Relaxed surfaces of Pd3Ge2Sn (Pnma)

Miller indices refer to the conventional cell with roughly a = 17.7 Å, b = 3.6 Å, c = 6.3 Å. A slab's termination, or an adsorbate's site, needn't be the most stable one. Unless it was free, the lattice is the bulk crystal's, which may come from another functional.

A (011) slab (24 Ge, 36 Pd and 12 Sn atoms), relaxed in RPBE with the first 24 atoms held:
72
Lattice="7.4325 0 0 0 18.3586 0 0 0 22.7892" pbc="T T F"
Sn 2.884 4.244 10.335
Sn 6.6 4.935 10.335
Ge 2.89 10.249 10.339
Ge 6.62 11.016 10.346
Ge 2.903 16.522 10.346
Ge 6.607 17.289 10.339
Pd 4.419 0.025 11.208
Pd 0.675 2.838 11.193
Pd 4.392 6.341 11.193
Pd 0.703 9.154 11.208
Pd 4.423 12.079 11.211
Pd 0.707 15.458 11.211
Pd 5.07 2.9 11.579
Pd 1.354 6.279 11.579
Pd 5.074 9.205 11.581
Pd 1.385 12.018 11.597
Pd 5.102 15.52 11.597
Pd 1.358 18.333 11.581
Ge 2.873 1.837 12.443
Ge 6.59 7.343 12.443
Ge 6.603 1.07 12.451
Ge 2.886 8.109 12.451
Sn 6.609 13.424 12.455
Sn 2.893 14.114 12.455
Sn 4.602 4.193 7.039
Sn 0.885 4.986 7.039
Ge 4.601 10.103 7.313
Ge 0.885 17.434 7.313
Ge 0.891 11.012 7.357
Ge 4.607 16.526 7.357
Pd 2.349 2.93 8.098
Pd 6.066 6.249 8.098
Pd 6.077 12.005 8.137
Pd 2.361 15.533 8.137
Pd 6.073 0.068 8.188
Pd 2.357 9.111 8.188
Pd 6.833 3.011 8.376
Pd 3.117 6.168 8.376
Pd 6.838 9.186 8.415
Pd 3.116 11.943 8.38
Pd 6.832 15.595 8.38
Pd 3.121 18.352 8.415
Ge 4.615 1.945 9.116
Ge 0.898 7.234 9.116
Sn 0.909 13.442 9.138
Sn 4.625 14.096 9.138
Ge 0.913 1.135 9.182
Ge 4.629 8.045 9.182
Ge 1.148 10.314 13.607
Ge 4.864 17.224 13.607
Sn 1.152 4.262 13.651
Sn 4.868 4.917 13.651
Ge 4.878 11.124 13.673
Ge 1.162 16.414 13.673
Pd 2.656 0.007 14.374
Pd 6.377 2.763 14.409
Pd 2.661 6.416 14.409
Pd 6.372 9.173 14.374
Pd 2.66 12.191 14.413
Pd 6.376 15.347 14.413
Pd 3.42 9.247 14.601
Pd 7.136 18.291 14.601
Pd 3.416 2.826 14.652
Pd 7.132 6.354 14.652
Pd 7.144 12.11 14.691
Pd 3.428 15.428 14.691
Ge 1.17 1.833 15.433
Ge 4.886 7.347 15.433
Ge 4.892 0.924 15.476
Ge 1.176 8.255 15.476
Sn 4.892 13.372 15.75
Sn 1.175 14.166 15.75

A (011) slab (24 Ge, 36 Pd and 12 Sn atoms), relaxed in RPBE with the first 36 atoms held:
72
Lattice="7.4325 0 0 0 18.3586 0 0 0 22.7892" pbc="T T F"
Sn 4.602 4.193 5.789
Sn 0.885 4.986 5.789
Ge 4.601 10.103 6.063
Ge 0.891 11.012 6.107
Ge 4.607 16.526 6.107
Ge 0.885 17.434 6.063
Pd 2.349 2.93 6.848
Pd 6.066 6.249 6.848
Pd 6.073 0.068 6.938
Pd 2.357 9.111 6.938
Pd 6.077 12.005 6.887
Pd 2.361 15.533 6.887
Pd 6.833 3.011 7.126
Pd 3.117 6.168 7.126
Pd 3.116 11.943 7.13
Pd 6.832 15.595 7.13
Pd 6.838 9.186 7.165
Pd 3.121 18.352 7.165
Ge 0.913 1.135 7.932
Ge 4.615 1.945 7.866
Ge 0.898 7.234 7.866
Ge 4.629 8.045 7.932
Sn 0.909 13.442 7.888
Sn 4.625 14.096 7.888
Sn 2.884 4.244 9.085
Sn 6.6 4.935 9.085
Ge 2.89 10.249 9.089
Ge 6.62 11.016 9.096
Ge 2.903 16.522 9.096
Ge 6.607 17.289 9.089
Pd 0.675 2.838 9.943
Pd 4.392 6.341 9.943
Pd 4.419 0.025 9.958
Pd 0.703 9.154 9.958
Pd 4.423 12.079 9.961
Pd 0.707 15.458 9.961
Pd 1.367 11.997 10.221
Pd 5.083 15.54 10.221
Pd 5.04 2.912 10.274
Pd 1.323 6.268 10.274
Pd 5.042 9.235 10.266
Pd 1.325 18.303 10.266
Ge 6.575 1.088 11.074
Ge 2.843 1.788 11.057
Ge 6.56 7.392 11.057
Ge 2.859 8.092 11.074
Sn 6.596 13.465 11.082
Sn 2.88 14.073 11.082
Ge 1.173 10.35 12.322
Ge 4.889 17.187 12.322
Sn 1.183 4.264 12.385
Sn 4.899 4.915 12.385
Ge 4.907 11.157 12.401
Ge 1.19 16.381 12.401
Pd 6.397 9.198 13.037
Pd 2.68 18.34 13.037
Pd 6.403 2.743 13.066
Pd 2.687 6.436 13.066
Pd 2.682 12.218 13.102
Pd 6.399 15.319 13.102
Pd 3.44 9.257 13.228
Pd 7.156 18.281 13.228
Pd 3.442 2.787 13.269
Pd 7.158 6.393 13.269
Pd 7.159 12.159 13.34
Pd 3.442 15.379 13.34
Ge 4.92 0.909 14.133
Ge 1.196 1.807 14.079
Ge 4.912 7.372 14.079
Ge 1.204 8.27 14.133
Sn 4.912 13.372 14.467
Sn 1.196 14.166 14.467

A (011) slab with H added as an adsorbate (24 Ge, 1 H, 36 Pd and 12 Sn atoms), relaxed in RPBE with the first 36 atoms held:
73
Lattice="7.4325 0 0 0 18.3586 0 0 0 22.7892" pbc="T T F"
Sn 4.602 4.193 5.789
Sn 0.885 4.986 5.789
Ge 4.601 10.103 6.063
Ge 0.891 11.012 6.107
Ge 4.607 16.526 6.107
Ge 0.885 17.434 6.063
Pd 2.349 2.93 6.848
Pd 6.066 6.249 6.848
Pd 6.073 0.068 6.938
Pd 2.357 9.111 6.938
Pd 6.077 12.005 6.887
Pd 2.361 15.533 6.887
Pd 6.833 3.011 7.126
Pd 3.117 6.168 7.126
Pd 3.116 11.943 7.13
Pd 6.832 15.595 7.13
Pd 6.838 9.186 7.165
Pd 3.121 18.352 7.165
Ge 0.913 1.135 7.932
Ge 4.615 1.945 7.866
Ge 0.898 7.234 7.866
Ge 4.629 8.045 7.932
Sn 0.909 13.442 7.888
Sn 4.625 14.096 7.888
Sn 2.884 4.244 9.085
Sn 6.6 4.935 9.085
Ge 2.89 10.249 9.089
Ge 6.62 11.016 9.096
Ge 2.903 16.522 9.096
Ge 6.607 17.289 9.089
Pd 0.675 2.838 9.943
Pd 4.392 6.341 9.943
Pd 4.419 0.025 9.958
Pd 0.703 9.154 9.958
Pd 4.423 12.079 9.961
Pd 0.707 15.458 9.961
Pd 1.363 11.991 10.225
Pd 5.073 15.557 10.234
Pd 1.333 18.298 10.246
Pd 5.046 2.909 10.274
Pd 1.318 6.269 10.273
Pd 5.039 9.232 10.267
Ge 6.578 1.085 11.083
Ge 2.859 1.788 11.052
Ge 6.558 7.393 11.063
Ge 2.858 8.084 11.078
Sn 6.589 13.47 11.078
Sn 2.874 14.069 11.081
Ge 1.154 10.344 12.326
Ge 4.867 17.23 12.33
Sn 1.153 4.248 12.391
Sn 4.877 4.919 12.365
Ge 4.889 11.149 12.409
Ge 1.178 16.433 12.399
Pd 6.374 9.185 13.043
Pd 2.67 0.021 13.082
Pd 6.375 2.755 13.073
Pd 2.66 6.421 13.072
Pd 2.664 12.214 13.099
Pd 6.389 15.356 13.071
Pd 3.419 9.245 13.234
Pd 3.417 2.804 13.267
Pd 7.132 6.377 13.278
Pd 7.143 12.157 13.334
Pd 3.427 15.407 13.322
Pd 7.112 18.304 13.27
Ge 1.16 1.825 14.11
Ge 4.889 7.356 14.084
Ge 1.181 8.259 14.129
Ge 4.894 0.936 14.158
Sn 4.9 13.399 14.439
Sn 1.179 14.187 14.43
H 1.195 2.187 15.639

A (011) slab with H added as an adsorbate (24 Ge, 1 H, 36 Pd and 12 Sn atoms), relaxed in RPBE with the first 36 atoms held:
73
Lattice="7.4325 0 0 0 18.3586 0 0 0 22.7892" pbc="T T F"
Sn 4.602 4.193 5.789
Sn 0.885 4.986 5.789
Ge 4.601 10.103 6.063
Ge 0.891 11.012 6.107
Ge 4.607 16.526 6.107
Ge 0.885 17.434 6.063
Pd 2.349 2.93 6.848
Pd 6.066 6.249 6.848
Pd 6.073 0.068 6.938
Pd 2.357 9.111 6.938
Pd 6.077 12.005 6.887
Pd 2.361 15.533 6.887
Pd 6.833 3.011 7.126
Pd 3.117 6.168 7.126
Pd 3.116 11.943 7.13
Pd 6.832 15.595 7.13
Pd 6.838 9.186 7.165
Pd 3.121 18.352 7.165
Ge 0.913 1.135 7.932
Ge 4.615 1.945 7.866
Ge 0.898 7.234 7.866
Ge 4.629 8.045 7.932
Sn 0.909 13.442 7.888
Sn 4.625 14.096 7.888
Sn 2.884 4.244 9.085
Sn 6.6 4.935 9.085
Ge 2.89 10.249 9.089
Ge 6.62 11.016 9.096
Ge 2.903 16.522 9.096
Ge 6.607 17.289 9.089
Pd 0.675 2.838 9.943
Pd 4.392 6.341 9.943
Pd 4.419 0.025 9.958
Pd 0.703 9.154 9.958
Pd 4.423 12.079 9.961
Pd 0.707 15.458 9.961
Pd 1.368 11.993 10.222
Pd 5.076 15.532 10.233
Pd 5.039 2.914 10.272
Pd 1.323 6.271 10.274
Pd 5.033 9.248 10.274
Pd 1.326 18.303 10.266
Ge 6.573 1.09 11.069
Ge 2.842 1.792 11.05
Ge 6.553 7.402 11.057
Ge 2.862 8.084 11.075
Sn 6.609 13.458 11.115
Sn 2.883 14.057 11.125
Ge 1.152 10.353 12.279
Ge 4.866 17.181 12.319
Sn 1.164 4.275 12.386
Sn 4.884 4.92 12.39
Ge 4.901 11.188 12.432
Ge 1.172 16.393 12.369
Pd 6.387 9.219 13.044
Pd 2.661 18.35 13.028
Pd 6.386 2.743 13.06
Pd 2.671 6.447 13.073
Pd 6.385 15.333 13.106
Pd 3.428 9.266 13.221
Pd 2.667 12.195 13.198
Pd 7.139 18.286 13.226
Pd 3.425 2.79 13.264
Pd 7.146 6.411 13.269
Pd 7.171 12.176 13.432
Pd 3.403 15.392 13.37
Ge 4.902 0.902 14.121
Ge 1.18 1.813 14.073
Ge 4.902 7.379 14.076
Ge 1.193 8.296 14.134
H 1.279 12.269 14.368
Sn 4.9 13.418 14.498
Sn 1.122 14.431 14.691

A (011) slab with CO added as an adsorbate (1 C, 24 Ge, 1 O, 36 Pd and 12 Sn atoms), relaxed in RPBE with the first 36 atoms held:
74
Lattice="7.4325 0 0 0 18.3586 0 0 0 22.7892" pbc="T T F"
Sn 4.602 4.193 5.789
Sn 0.885 4.986 5.789
Ge 4.601 10.103 6.063
Ge 0.891 11.012 6.107
Ge 4.607 16.526 6.107
Ge 0.885 17.434 6.063
Pd 2.349 2.93 6.848
Pd 6.066 6.249 6.848
Pd 6.073 0.068 6.938
Pd 2.357 9.111 6.938
Pd 6.077 12.005 6.887
Pd 2.361 15.533 6.887
Pd 6.833 3.011 7.126
Pd 3.117 6.168 7.126
Pd 3.116 11.943 7.13
Pd 6.832 15.595 7.13
Pd 6.838 9.186 7.165
Pd 3.121 18.352 7.165
Ge 0.913 1.135 7.932
Ge 4.615 1.945 7.866
Ge 0.898 7.234 7.866
Ge 4.629 8.045 7.932
Sn 0.909 13.442 7.888
Sn 4.625 14.096 7.888
Sn 2.884 4.244 9.085
Sn 6.6 4.935 9.085
Ge 2.89 10.249 9.089
Ge 6.62 11.016 9.096
Ge 2.903 16.522 9.096
Ge 6.607 17.289 9.089
Pd 0.675 2.838 9.943
Pd 4.392 6.341 9.943
Pd 4.419 0.025 9.958
Pd 0.703 9.154 9.958
Pd 4.423 12.079 9.961
Pd 0.707 15.458 9.961
Pd 1.365 12.001 10.206
Pd 5.083 15.549 10.224
Pd 5.037 2.921 10.272
Pd 1.325 6.27 10.265
Pd 5.057 9.216 10.279
Pd 1.328 18.302 10.266
Ge 2.846 1.788 11.047
Ge 2.863 8.106 11.042
Ge 6.57 1.082 11.058
Sn 6.596 13.475 11.082
Sn 2.882 14.081 11.073
Ge 6.588 7.364 11.186
Sn 1.173 4.301 12.335
Ge 1.139 10.4 12.272
Ge 4.88 17.196 12.333
Sn 4.874 4.956 12.397
Ge 4.907 11.187 12.395
Ge 1.18 16.389 12.405
Pd 6.391 2.754 13.017
Pd 2.655 6.507 13.028
Pd 2.67 18.354 13.031
Pd 6.377 9.196 13.058
Pd 2.669 12.245 13.095
Pd 6.387 15.324 13.104
Pd 3.403 9.33 13.183
Pd 7.146 18.292 13.222
Pd 3.432 2.806 13.251
Pd 3.433 15.385 13.337
Pd 7.144 12.183 13.354
Pd 7.135 6.37 13.584
Ge 1.185 1.836 14.04
Ge 4.91 0.932 14.126
Ge 4.795 7.479 14.125
Ge 1.185 8.465 14.184
Sn 4.893 13.382 14.479
Sn 1.188 14.192 14.477
C 7.365 5.667 15.412
O 0.043 5.274 16.489

A (011) slab with CO added as an adsorbate (1 C, 24 Ge, 1 O, 36 Pd and 12 Sn atoms), relaxed in RPBE with the first 36 atoms held:
74
Lattice="7.4325 0 0 0 18.3586 0 0 0 22.7892" pbc="T T F"
Sn 4.602 4.193 5.789
Sn 0.885 4.986 5.789
Ge 4.601 10.103 6.063
Ge 0.891 11.012 6.107
Ge 4.607 16.526 6.107
Ge 0.885 17.434 6.063
Pd 2.349 2.93 6.848
Pd 6.066 6.249 6.848
Pd 6.073 0.068 6.938
Pd 2.357 9.111 6.938
Pd 6.077 12.005 6.887
Pd 2.361 15.533 6.887
Pd 6.833 3.011 7.126
Pd 3.117 6.168 7.126
Pd 3.116 11.943 7.13
Pd 6.832 15.595 7.13
Pd 6.838 9.186 7.165
Pd 3.121 18.352 7.165
Ge 0.913 1.135 7.932
Ge 4.615 1.945 7.866
Ge 0.898 7.234 7.866
Ge 4.629 8.045 7.932
Sn 0.909 13.442 7.888
Sn 4.625 14.096 7.888
Sn 2.884 4.244 9.085
Sn 6.6 4.935 9.085
Ge 2.89 10.249 9.089
Ge 6.62 11.016 9.096
Ge 2.903 16.522 9.096
Ge 6.607 17.289 9.089
Pd 0.675 2.838 9.943
Pd 4.392 6.341 9.943
Pd 4.419 0.025 9.958
Pd 0.703 9.154 9.958
Pd 4.423 12.079 9.961
Pd 0.707 15.458 9.961
Pd 1.347 12.005 10.233
Pd 5.043 2.892 10.284
Pd 1.32 6.264 10.267
Pd 5.046 9.231 10.261
Pd 5.084 15.545 10.268
Pd 1.332 18.303 10.262
Ge 2.836 1.804 11.06
Ge 6.563 7.394 11.06
Ge 2.859 8.08 11.073
Sn 2.889 14.058 11.094
Ge 6.594 1.083 11.158
Sn 6.598 13.496 11.166
Ge 1.138 10.316 12.314
Ge 1.206 16.403 12.338
Ge 4.797 17.252 12.275
Sn 1.101 4.264 12.37
Sn 4.864 4.924 12.378
Ge 4.902 11.133 12.404
Pd 2.606 0.038 13.037
Pd 6.331 2.746 13.122
Pd 2.64 6.42 13.067
Pd 6.367 9.171 13.055
Pd 2.677 12.151 13.065
Pd 3.413 9.231 13.232
Pd 3.347 2.869 13.27
Pd 7.114 6.389 13.279
Pd 3.43 15.414 13.336
Pd 6.391 15.496 13.333
Pd 7.148 12.123 13.378
Pd 7.074 18.27 13.463
Ge 4.868 7.348 14.101
Ge 1.176 8.26 14.15
Ge 4.766 1.016 14.163
Ge 1.135 1.869 14.187
Sn 1.277 14.072 14.447
Sn 4.884 13.372 14.475
C 6.797 16.871 14.989
O 6.768 16.739 16.15
